Relaxed point defects in SiO2 (C2/m)

Each is one defect in a periodic cell, named by the atoms that it adds and removes. Nearby atoms may have rearranged, and its site needn't be the most stable one. Unless it was free, the lattice is the bulk crystal's, which may come from another functional.

One O vacancy (O63Si32), relaxed in r2SCAN:
95
Lattice="0 10.535 0 -9.1361 -5.2675 0.027 -3.0871 -10.535 14.4496" pbc="T T T"
O -6.076 0 0.018
O -1.51 2.638 0.004
O -1.51 7.897 0.004
Si -6.081 5.267 1.237
Si -7.637 -2.579 1.597
Si -6.077 0 1.638
Si -3.037 0 1.618
Si -7.637 2.579 1.597
Si -1.512 2.635 1.623
Si -2.984 5.267 1.587
Si -1.512 7.9 1.623
O -6.842 -3.961 1.837
O -6.842 3.961 1.837
O -4.575 5.267 1.857
O -2.273 -1.315 2.146
O -2.273 1.315 2.146
O -9.13 -2.646 2.213
O -6.823 -1.322 2.199
O -4.553 0 2.164
O -6.823 1.322 2.199
O -9.13 2.646 2.213
O -2.287 3.94 2.184
O -2.287 6.595 2.184
O -8.397 -6.585 5.1
O -6.118 -5.267 5.088
O -3.834 -3.952 5.091
O -8.397 -3.95 5.1
O -1.553 -2.627 5.075
O -8.409 -1.316 5.106
O -3.84 -1.318 5.093
O -6.124 0 5.087
O -8.409 1.316 5.106
O -3.84 1.318 5.093
O -1.553 2.627 5.075
O -3.834 3.952 5.091
Si -9.167 -7.898 5.633
Si -7.636 -5.267 5.632
Si -4.597 -5.267 5.626
Si -9.167 -2.637 5.633
Si -3.072 -2.633 5.62
Si -7.642 0 5.632
Si -4.603 0 5.622
Si -3.072 2.633 5.62
O -9.17 -7.891 7.246
O -7.628 -5.267 7.244
O -4.602 -5.267 7.237
O -9.17 -2.644 7.246
O -3.056 -2.636 7.232
O -7.628 0 7.243
O -4.608 0 7.234
O -3.056 2.636 7.232
Si -4.586 -5.267 8.849
Si -3.061 -2.631 8.844
Si -4.595 0 8.845
Si -3.061 2.631 8.844
Si -9.157 -7.897 8.858
Si -7.628 -5.267 8.856
Si -9.157 -2.638 8.858
Si -7.634 0 8.855
O -8.398 -9.218 9.383
O -10.675 -7.887 9.407
O -8.387 -6.585 9.392
O -3.819 -6.583 9.375
O -6.106 -5.267 9.393
O -8.387 -3.95 9.392
O -3.819 -3.952 9.375
O -10.675 -2.648 9.407
O -8.398 -1.317 9.383
O -3.83 -1.317 9.371
O -6.113 0 9.392
O -3.83 1.317 9.371
O -9.922 -11.856 12.289
O -7.654 -10.535 12.311
O -9.922 -9.214 12.289
O -5.372 -9.22 12.315
O -3.094 -7.915 12.261
O -5.385 -6.596 12.276
O -5.385 -3.939 12.276
O -3.094 -2.62 12.261
O -5.372 -1.315 12.315
O -9.937 -6.575 12.649
O -7.672 -5.267 12.613
O -9.937 -3.96 12.649
Si -9.174 -10.535 12.848
Si -6.134 -10.535 12.846
Si -4.608 -7.9 12.835
Si -4.608 -2.635 12.835
Si -10.733 -13.114 12.892
Si -10.733 -7.956 12.892
Si -6.079 -5.267 12.873
Si -9.173 -5.267 13.243
O -10.874 -12.873 14.47
O -6.138 -10.535 14.457
O -10.874 -8.197 14.47
O -5.823 -5.267 14.455
